Relaxed structures: P-3m1 SrMg2N2(0001) on F-43m CdTe(110)

8 cells of SrMg2N2(0001) on 3 of CdTe(110), with [1-100] along [001]; the film is strained by +4.6% and −3.9% in the plane and +0.1% along its normal. The learned potential PET-MAD placed the film on the substrate, for up to three pairs of terminations. DFT then relaxed up to 6 Å on each side of the interface, with the rest of the substrate held and the rest of the film rigid, and the same atoms of each slab alone.

The interface (30 Cd, 48 Mg, 48 N, 24 Sr and 30 Te atoms), relaxed in r2SCAN+rVV10:
180
Lattice="0 6.5269 0 -13.8457 0 0 0 0 56" pbc="T T F"
Te -9.233 5.041 7.586
Te -4.618 5.041 7.586
Te -0.002 5.041 7.586
Cd -11.542 3.733 8.393
Cd -6.927 3.733 8.393
Cd -2.311 3.733 8.393
Cd -9.231 6.459 10.006
Cd -4.616 6.459 10.006
Cd -0.001 6.459 10.006
Te -11.541 1.579 10.135
Te -6.926 1.579 10.135
Te -2.31 1.579 10.135
Cd -11.538 3.264 12.397
Cd -6.923 3.264 12.397
Cd -2.308 3.264 12.397
Te -9.23 4.895 12.397
Te -4.615 4.895 12.397
Te 0 4.895 12.397
Cd -9.23 0 14.704
Cd -4.615 0 14.704
Cd 0 0 14.704
Te -11.538 1.632 14.704
Te -6.923 1.632 14.704
Te -2.308 1.632 14.704
Cd -11.538 3.264 17.012
Cd -6.923 3.264 17.012
Cd -2.308 3.264 17.012
Te -9.23 4.895 17.012
Te -4.615 4.895 17.012
Te 0 4.895 17.012
Cd -9.23 0 19.32
Cd -4.615 0 19.32
Cd 0 0 19.32
Te -11.538 1.632 19.32
Te -6.923 1.632 19.32
Te -2.308 1.632 19.32
Cd -11.538 3.264 21.627
Cd -6.923 3.264 21.627
Cd -2.308 3.264 21.627
Te -9.23 4.895 21.627
Te -4.615 4.895 21.627
Te 0 4.895 21.627
Cd -9.23 0 23.935
Cd -4.615 0 23.935
Cd 0 0 23.935
Te -11.538 1.632 23.935
Te -6.923 1.632 23.935
Te -2.308 1.632 23.935
Cd -6.939 3.418 26.062
Te -0.016 4.689 26.111
Cd -11.371 3.311 26.213
Cd -2.506 3.306 26.218
Te -9.192 5.056 26.373
Te -4.685 5.053 26.376
Cd -0.024 0.358 27.775
Te -11.43 1.481 28.321
Te -2.471 1.467 28.319
Te -6.956 1.953 28.437
Cd -8.962 6.461 28.911
Cd -4.957 6.46 28.91
Mg -8.674 2.16 30.931
Mg -5.265 2.16 30.929
Mg -12.171 2.012 30.974
Mg -1.766 2.015 30.973
Mg -6.966 5.025 30.953
Mg -10.563 5.056 31.037
Mg -3.373 5.051 31.039
Mg -0.047 5.126 31.109
N -8.736 6.207 31.149
N -5.197 6.205 31.146
N -10.416 3.009 31.734
N -3.523 3.006 31.732
N -0.046 3.001 31.706
N -12.169 6.186 31.746
N -6.969 3.036 31.844
N -1.77 6.181 31.752
Sr -10.471 0.821 33.318
Sr -3.47 0.817 33.313
Sr -0.048 0.805 33.342
Sr -6.971 0.859 33.37
Sr -12.181 4.046 33.445
Sr -1.757 4.045 33.448
Sr -8.725 4.027 33.457
Sr -5.213 4.022 33.46
N -8.685 1.797 35.136
N -5.256 1.797 35.136
N -12.148 1.783 35.176
N -1.792 1.783 35.177
N -0.047 5.039 35.214
N -10.42 5.056 35.191
N -6.97 5.088 35.155
N -3.52 5.056 35.192
Mg -10.439 2.904 35.74
Mg -6.971 2.919 35.737
Mg -3.501 2.903 35.74
Mg -0.047 2.9 35.745
Mg -12.165 6.182 35.731
Mg -8.71 6.191 35.732
Mg -5.231 6.191 35.731
Mg -1.776 6.183 35.73
Mg -12.162 1.766 37.386
Mg -8.701 1.766 37.386
Mg -5.239 1.766 37.386
Mg -1.778 1.766 37.386
Mg -10.432 5.029 37.386
Mg -6.97 5.029 37.386
Mg -3.509 5.029 37.386
Mg -0.047 5.029 37.386
N -10.432 2.893 37.948
N -6.97 2.893 37.948
N -3.509 2.893 37.948
N -0.047 2.893 37.948
N -12.162 6.156 37.948
N -8.701 6.156 37.948
N -5.24 6.156 37.948
N -1.778 6.156 37.948
Sr -10.432 0.701 39.732
Sr -6.97 0.701 39.732
Sr -3.509 0.701 39.732
Sr -0.047 0.701 39.732
Sr -12.162 3.964 39.732
Sr -8.701 3.964 39.732
Sr -5.24 3.964 39.732
Sr -1.778 3.964 39.732
N -12.162 1.773 41.516
N -8.701 1.773 41.516
N -5.24 1.773 41.516
N -1.778 1.773 41.516
N -10.432 5.036 41.516
N -6.97 5.036 41.516
N -3.509 5.036 41.516
N -0.047 5.036 41.516
Mg -10.432 2.9 42.078
Mg -6.97 2.9 42.078
Mg -3.509 2.9 42.078
Mg -0.047 2.9 42.078
Mg -12.162 6.163 42.078
Mg -8.701 6.163 42.078
Mg -5.239 6.163 42.078
Mg -1.778 6.163 42.078
Mg -12.162 1.766 43.726
Mg -8.701 1.766 43.726
Mg -5.239 1.766 43.726
Mg -1.778 1.766 43.726
Mg -10.432 5.029 43.726
Mg -6.97 5.029 43.726
Mg -3.509 5.029 43.726
Mg -0.047 5.029 43.726
N -10.43 2.884 44.279
N -6.969 2.884 44.279
N -3.508 2.884 44.279
N -0.046 2.884 44.279
N -12.161 6.148 44.279
N -8.7 6.148 44.279
N -5.238 6.148 44.279
N -1.777 6.148 44.279
Sr -10.43 0.622 46.072
Sr -6.968 0.622 46.072
Sr -3.507 0.622 46.072
Sr -0.046 0.622 46.072
Sr -12.161 3.886 46.072
Sr -8.699 3.886 46.072
Sr -5.238 3.886 46.072
Sr -1.776 3.886 46.072
N -12.166 1.663 47.844
N -8.705 1.663 47.844
N -5.243 1.663 47.844
N -1.782 1.663 47.844
N -10.435 4.927 47.844
N -6.974 4.927 47.844
N -3.512 4.927 47.844
N -0.051 4.927 47.844
Mg -10.436 2.742 48.431
Mg -6.975 2.742 48.431
Mg -3.513 2.742 48.431
Mg -0.052 2.742 48.431
Mg -12.167 6.006 48.431
Mg -8.705 6.006 48.431
Mg -5.244 6.006 48.431
Mg -1.783 6.006 48.431

The strained slab of P-3m1 SrMg2N2(0001) alone (48 Mg, 48 N and 24 Sr atoms), relaxed in r2SCAN+rVV10:
120
Lattice="0 6.5269 0 -13.8457 0 0 0 0 30.72" pbc="T T F"
Mg -12.166 1.928 6.668
Mg -8.704 1.927 6.669
Mg -5.244 1.927 6.668
Mg -1.782 1.928 6.668
Mg -10.436 5.191 6.669
Mg -6.974 5.191 6.668
Mg -3.512 5.191 6.668
Mg -0.051 5.191 6.669
N -10.435 3.006 7.258
N -6.974 3.007 7.257
N -3.513 3.007 7.258
N -0.051 3.007 7.258
N -12.166 6.271 7.258
N -8.705 6.27 7.258
N -5.243 6.27 7.258
N -1.782 6.271 7.258
Sr -10.433 0.787 9.018
Sr -6.972 0.785 9.021
Sr -3.51 0.786 9.018
Sr -0.049 0.786 9.018
Sr -12.165 4.049 9.019
Sr -5.242 4.049 9.019
Sr -1.78 4.049 9.02
Sr -8.703 4.05 9.018
N -12.165 1.79 10.803
N -8.703 1.789 10.803
N -5.242 1.79 10.803
N -1.781 1.79 10.803
N -10.434 5.053 10.803
N -6.973 5.053 10.803
N -3.511 5.053 10.803
N -0.05 5.053 10.803
Mg -10.434 2.91 11.364
Mg -6.973 2.911 11.364
Mg -3.511 2.91 11.365
Mg -0.05 2.91 11.364
Mg -12.164 6.174 11.364
Mg -8.704 6.174 11.364
Mg -5.242 6.174 11.364
Mg -1.78 6.174 11.364
Mg -12.164 1.76 13.014
Mg -8.703 1.76 13.014
Mg -5.242 1.76 13.014
Mg -1.78 1.76 13.014
Mg -10.434 5.024 13.014
Mg -6.972 5.024 13.014
Mg -3.511 5.024 13.014
Mg -0.05 5.024 13.014
N -10.434 2.887 13.576
N -6.973 2.887 13.576
N -3.511 2.887 13.576
N -0.05 2.887 13.576
N -12.165 6.15 13.576
N -8.703 6.15 13.576
N -5.242 6.15 13.576
N -1.78 6.15 13.576
Sr -10.434 0.695 15.36
Sr -6.973 0.695 15.36
Sr -3.511 0.695 15.36
Sr -0.05 0.695 15.36
Sr -12.165 3.959 15.36
Sr -8.703 3.959 15.36
Sr -5.242 3.959 15.36
Sr -1.78 3.959 15.36
N -12.165 1.767 17.144
N -8.703 1.767 17.144
N -5.242 1.767 17.144
N -1.78 1.767 17.144
N -10.434 5.031 17.144
N -6.973 5.031 17.144
N -3.511 5.031 17.144
N -0.05 5.031 17.144
Mg -10.434 2.894 17.706
Mg -6.972 2.894 17.706
Mg -3.511 2.894 17.706
Mg -0.05 2.894 17.706
Mg -12.164 6.158 17.706
Mg -8.703 6.158 17.706
Mg -5.242 6.158 17.706
Mg -1.78 6.158 17.706
Mg -12.164 1.76 19.354
Mg -8.703 1.76 19.354
Mg -5.242 1.76 19.354
Mg -1.78 1.76 19.354
Mg -10.434 5.024 19.354
Mg -6.972 5.024 19.354
Mg -3.511 5.024 19.354
Mg -0.05 5.024 19.354
N -10.433 2.878 19.906
N -6.971 2.878 19.906
N -3.51 2.878 19.906
N -0.048 2.878 19.906
N -12.163 6.142 19.906
N -8.702 6.142 19.906
N -5.24 6.142 19.906
N -1.779 6.142 19.906
Sr -10.432 0.617 21.7
Sr -6.971 0.617 21.7
Sr -3.509 0.617 21.7
Sr -0.048 0.617 21.7
Sr -12.163 3.88 21.7
Sr -8.701 3.88 21.7
Sr -5.24 3.88 21.7
Sr -1.778 3.88 21.7
N -12.168 1.657 23.471
N -8.707 1.657 23.471
N -5.245 1.657 23.471
N -1.784 1.657 23.471
N -10.437 4.921 23.471
N -6.976 4.921 23.471
N -3.515 4.921 23.471
N -0.053 4.921 23.471
Mg -10.438 2.736 24.058
Mg -6.977 2.736 24.058
Mg -3.516 2.736 24.058
Mg -0.054 2.736 24.058
Mg -12.169 6 24.058
Mg -8.708 6 24.058
Mg -5.246 6 24.058
Mg -1.785 6 24.058
